Relaxed surfaces of Na3AuO (Pm-3m)

Miller indices refer to the conventional cell with roughly a = 4.5 Å. A slab's termination, or an adsorbate's site, needn't be the most stable one. Unless it was free, the lattice is the bulk crystal's, which may come from another functional.

A (100) slab (3 Au, 9 Na and 3 O atoms), relaxed in r2SCAN with the first 5 atoms held:
15
Lattice="4.5401 0 0 0 4.5401 0 0 0 26.1702" pbc="T T F"
Au 0 0 11.95
Na 2.27 2.27 11.95
Na 2.27 0 14.22
Na 0 2.27 14.22
O 2.27 2.27 14.22
Na 2.27 2.27 7.433
Au 0 0 7.46
Na 2.27 0 9.679
Na 0 2.27 9.679
O 2.27 2.27 9.672
Au 0 0 16.545
Na 2.27 2.27 16.484
O 2.27 2.27 18.728
Na 2.27 0 18.772
Na 0 2.27 18.772

A (310) slab (16 Au, 48 Na and 16 O atoms), relaxed in r2SCAN:
80
Lattice="9.0802 0 0 0 14.357 0 0 0 26.3056" pbc="T T F"
Na 2.27 0.584 7.543
Na 2.27 7.369 7.589
Na 4.638 12.934 8.024
Na 8.982 12.934 8.024
O 2.27 12.886 8.135
Au 0.052 5.566 8.183
Au 4.488 5.566 8.183
O 6.81 12.672 8.295
Na 6.81 3.491 8.824
Na 6.81 10.615 8.904
Na 2.27 10.788 8.875
Na 2.27 3.751 8.966
Au 0.12 1.544 9.39
Au 4.42 1.544 9.39
O 2.27 8.583 9.43
Na 4.585 8.464 9.598
Na 9.036 8.464 9.598
O 6.81 8.584 9.72
Na 6.81 6.402 10.064
Na 6.81 13.713 10.208
Na 2.27 13.547 10.294
Na 2.27 6.479 10.452
O 6.81 4.276 10.915
Na 0.001 4.32 11.021
Na 4.539 4.32 11.021
Au 0.013 11.441 10.976
Au 4.527 11.441 10.976
O 2.27 4.315 11.109
Na 2.27 2.127 11.672
Na 2.27 9.382 11.686
Na 6.81 2.18 11.766
Na 6.81 9.306 11.796
O 6.81 0.026 12.392
O 2.27 14.343 12.394
Na 4.542 14.322 12.424
Na 9.079 14.322 12.424
Au 0.021 7.183 12.464
Au 4.519 7.183 12.464
Na 6.81 5.087 13.049
Na 6.81 12.216 13.129
Na 2.27 12.191 13.177
Na 2.27 4.963 13.257
Au 4.561 2.866 13.842
Au 9.059 2.866 13.842
O 2.27 10.024 13.914
Na 0.001 10.085 13.881
Na 4.539 10.085 13.881
O 6.81 10.064 13.912
Na 2.27 0.744 14.51
Na 2.27 7.87 14.54
Na 6.81 0.668 14.62
Na 6.81 7.923 14.634
O 6.81 5.735 15.197
Na 4.541 5.73 15.284
Na 9.079 5.73 15.284
Au 4.553 12.966 15.33
Au 9.067 12.966 15.33
O 2.27 5.774 15.39
Na 6.81 3.571 15.853
Na 6.81 10.86 16.012
Na 2.27 10.694 16.097
Na 2.27 3.648 16.242
O 2.27 1.466 16.586
Na 0.044 1.586 16.708
Na 4.496 1.586 16.708
O 6.81 1.466 16.875
Au 4.66 8.506 16.916
Au 8.96 8.506 16.916
Na 6.81 6.299 17.34
Na 6.81 13.619 17.43
Na 2.27 13.792 17.402
Na 2.27 6.559 17.481
O 2.27 11.735 18.011
Au 4.592 4.484 18.123
Au 9.028 4.484 18.123
O 6.81 11.521 18.17
Na 0.098 11.473 18.282
Na 4.442 11.473 18.282
Na 6.81 2.68 18.717
Na 6.81 9.466 18.762

A (110) slab (5 Au, 15 Na and 5 O atoms), relaxed in r2SCAN:
25
Lattice="4.5401 0 0 0 6.4206 0 0 0 30.8716" pbc="T T F"
Na 2.27 1.821 7.786
O 2.27 0.076 9.05
Au 0 3.117 9.042
Na 0 6.233 8.966
Na 2.27 4.744 10.479
Na 2.27 1.505 10.766
Na 0 3.234 12.232
O 2.27 3.236 12.211
Au 0 6.398 12.238
Na 2.27 4.865 13.799
Na 2.27 1.651 13.856
Na 0 0.014 15.436
O 2.27 0.028 15.436
Au 0 3.243 15.436
Na 2.27 1.651 17.015
Na 2.27 4.865 17.072
Na 0 3.234 18.639
Au 0 6.398 18.633
O 2.27 3.236 18.66
Na 2.27 1.505 20.106
Na 2.27 4.744 20.393
O 2.27 0.076 21.822
Au 0 3.117 21.83
Na 0 6.233 21.906
Na 2.27 1.821 23.085

A (210) slab (12 Au, 36 Na and 12 O atoms), relaxed in r2SCAN:
60
Lattice="9.0802 0 0 0 10.1519 0 0 0 27.0023" pbc="T T F"
Na 2.199 0.9 7.51
Au 9.053 5.805 7.506
Na 8.969 8.96 8.19
Na 4.617 9.168 8.309
Na 7.012 3.844 8.539
Na 2.093 4.115 8.544
O 2.278 9.161 8.46
O 6.783 8.978 8.61
Au 4.384 2.208 9.117
Au 0.129 1.999 9.391
Na 6.892 6.991 9.411
Na 2.16 7.156 9.39
Na 6.86 0.056 10.383
O 6.785 4.99 10.449
Na 0.007 5.111 10.501
O 2.304 5.133 10.467
Na 2.255 10.101 10.491
Na 4.541 5.05 10.575
Au 4.555 8.11 11.438
Na 2.271 3.064 11.487
Au 9.076 8.117 11.483
Na 6.84 3.059 11.573
O 6.817 1.018 12.441
Na 0.014 0.985 12.52
O 2.287 1.029 12.485
Na 4.551 0.97 12.5
Na 6.819 6.116 12.468
Na 2.278 6.198 12.465
Au 4.553 4.043 13.517
Au 0.013 4.079 13.486
Na 2.279 9.147 13.546
Na 6.82 9.126 13.457
Na 6.818 1.924 14.537
Na 2.279 2.006 14.535
Na 4.554 7.136 14.482
O 6.827 7.093 14.517
Na 0.011 7.152 14.502
O 2.277 7.104 14.561
Na 2.3 5.062 15.43
Au 4.536 0.005 15.519
Na 6.811 5.058 15.515
Au 0.015 0.012 15.564
Na 0.001 3.071 16.427
Na 4.547 3.011 16.502
O 6.844 2.989 16.535
Na 6.795 8.172 16.511
O 2.245 3.131 16.554
Na 2.319 8.066 16.62
Na 6.7 0.965 17.612
Na 2.352 1.131 17.592
Au 4.669 6.123 17.611
Au 8.924 5.914 17.886
O 2.243 9.296 18.393
Na 6.633 4.006 18.459
Na 2.472 4.278 18.463
O 6.818 9.112 18.542
Na 0.077 9.106 18.693
Na 4.429 9.313 18.812
Au 4.513 2.317 19.496
Na 6.739 7.222 19.492

A (211) slab (6 Au, 18 Na and 6 O atoms), relaxed in r2SCAN:
30
Lattice="6.4206 0 0 0 7.8637 0 0 0 25.9409" pbc="T T F"
Na 6.312 0.052 7.088
Au 6.312 2.668 8.238
Na 3.104 2.368 8.538
O 6.315 6.458 8.539
Na 1.512 5.247 9.221
Na 4.698 5.245 9.221
O 3.103 3.901 10.101
Na 6.314 0.043 10.2
Au 3.104 7.849 10.231
Na 1.497 2.642 11.174
Na 4.708 2.642 11.175
Na 3.103 5.233 11.998
O 6.313 1.339 12.08
Au 6.314 5.221 12.05
Na 1.498 0 12.97
Na 4.708 0 12.971
Au 3.103 2.643 13.891
Na 6.314 2.631 13.943
O 3.103 6.525 13.861
Na 1.498 5.222 14.766
Na 4.708 5.221 14.766
Au 6.314 0.015 15.71
Na 3.103 7.821 15.741
O 6.313 3.962 15.84
Na 1.488 2.618 16.72
Na 4.722 2.617 16.72
O 3.104 1.405 17.401
Na 6.314 5.496 17.403
Au 3.102 5.196 17.703
Na 3.102 7.811 18.853

A (221) slab (14 Au, 42 Na and 14 O atoms), relaxed in r2SCAN with the first 24 atoms held:
70
Lattice="10.1519 0 0 -4.0608 12.1823 0 0 0 25.4135" pbc="T T F"
Au 2.03 0.677 11.193
Na 1.015 3.722 11.193
Au 0 6.768 11.193
Na -1.015 9.814 11.193
Na 9.137 1.354 11.95
O 3.046 4.399 11.95
Na 8.122 4.399 11.95
Na 7.106 7.445 11.95
O 1.015 10.49 11.95
Na 6.091 10.49 11.95
Au 6.091 2.03 12.707
Na 5.076 5.076 12.707
Au 4.061 8.122 12.707
Na 3.046 11.167 12.707
Na 3.046 2.707 13.463
Na 2.03 5.753 13.463
O 7.106 5.753 13.463
Na 1.015 8.798 13.463
Na 0 11.844 13.463
O 5.076 11.844 13.463
Na 1.015 0.338 14.22
Au 0 3.384 14.22
Na -1.015 6.43 14.22
Au -2.03 9.475 14.22
Na 4.83 3.767 7.82
Na 2.926 9.765 7.793
Na 3.602 0.765 7.852
Na 1.466 7.025 7.961
Au -0.033 9.725 7.957
Au 1.832 4.154 8.083
Na 0.06 1.713 8.94
O 5.103 1.918 8.908
O 1.845 0.543 9.014
Na -0.953 4.725 9.03
O 3.1 7.944 8.977
Na -3.043 10.772 8.987
Na -1.941 7.804 9.091
Au 6.362 5.525 9.559
Na 7.083 2.282 9.709
Au 4.139 11.53 9.687
Na 5.079 8.372 9.769
O 9.085 3.021 10.316
Na 3.104 6.062 10.345
Na 5.015 0.045 10.385
O 7.093 9.098 10.426
Na 3.863 2.849 10.516
Na 1.987 9.069 10.536
Na 7.35 4.011 14.893
Na 5.17 10.119 14.865
Na 8.193 1.106 15.023
O 1.034 7.1 14.992
O 3.133 0.979 15.093
Na 6.043 7.035 15.075
Na 5.176 1.625 15.678
Au 3.969 4.716 15.731
Na 3.085 7.683 15.671
Au 1.764 10.711 15.857
Na -0.054 8.387 16.338
O 0.266 3.32 16.39
Na 0.927 5.356 16.401
O 4.918 8.575 16.428
Na -1.073 11.448 16.377
Na 2.121 2.304 16.5
O 6.984 2.488 16.506
Au -1.914 6.279 17.345
Au -3.784 11.83 17.449
Na 6.78 8.792 17.451
Na 8.873 2.476 17.568
Na 6.095 4.137 17.592
Na 3.963 10.122 17.622

A (311) slab (16 Au, 48 Na and 16 O atoms), relaxed in r2SCAN:
80
Lattice="11.1209 0 0 -3.707 12.2946 0 0 0 25.7711" pbc="T T F"
Na 7.199 0.75 7.907
Na 4.554 9.502 7.895
Au 1.754 0.508 8.116
Na 0.587 3.557 8.206
Au -0.14 6.683 8.158
Na -1.202 9.68 8.227
Na 5.479 6.759 8.348
Na 6.444 3.551 8.352
O 4.631 11.453 8.659
O 5.493 1.724 8.843
O 3.671 7.749 8.837
Na 3.557 2.627 9.366
Au 9.109 2.94 9.403
Na 2.575 5.924 9.383
Au 7.377 8.741 9.373
Na 1.841 8.903 9.426
Na 0.88 12.047 9.412
Na 6.585 12.02 9.409
Na 8.564 5.947 9.607
O 1.801 3.899 10.023
O -0.018 10.052 10.049
Au 3.733 11.186 10.618
Au 5.707 5.08 10.692
Na 6.462 1.789 10.887
Na 0.933 1.937 10.88
Na 4.535 8.238 10.877
Na -1.81 11.209 10.898
Na 0.029 5.049 10.952
Na -0.849 8.121 10.96
O -3.684 12.291 11.49
O -1.828 6.164 11.668
Na 2.813 4.183 12.061
Na 1.096 10.403 12.103
Na 9.227 0.979 12.245
Au 3.672 1.119 12.205
Na 8.353 4.169 12.228
Au 1.848 7.254 12.217
Na 7.42 7.316 12.217
Na 6.388 10.423 12.244
O 7.412 2.245 12.887
O 5.562 8.373 12.884
Na 6.586 0.195 13.527
Na 4.622 6.449 13.543
Na 3.748 9.639 13.526
Na 5.554 3.302 13.554
Au 0.006 3.364 13.554
Au -1.819 9.499 13.566
Na 0.757 0.215 13.668
Na -0.959 6.435 13.71
O 3.681 4.454 14.103
O 1.83 10.622 14.281
Na 2.703 2.497 14.811
Na 1.825 5.569 14.819
Na 8.44 2.38 14.894
Na 0.92 8.681 14.891
Na 6.512 8.829 14.884
Na -0.043 11.704 14.873
Au 7.268 5.538 15.08
Au 5.534 11.726 15.153
O 1.871 0.566 15.722
O 0.052 6.719 15.748
Na 4.411 4.671 16.164
Na 0.012 1.716 16.345
Au 5.598 1.877 16.398
Na -0.722 4.694 16.389
Au 3.865 7.678 16.368
Na -1.703 7.991 16.405
Na -2.733 10.866 16.359
Na 2.682 10.893 16.362
O 9.304 2.869 16.934
O 7.481 8.894 16.929
O 4.637 11.46 17.112
Na 7.496 3.859 17.423
Na 6.531 7.067 17.419
Na 3.055 0.938 17.545
Au 1.994 3.935 17.613
Na 1.266 7.061 17.565
Au 0.099 10.11 17.655
Na 8.421 1.116 17.876
Na 5.775 9.868 17.864
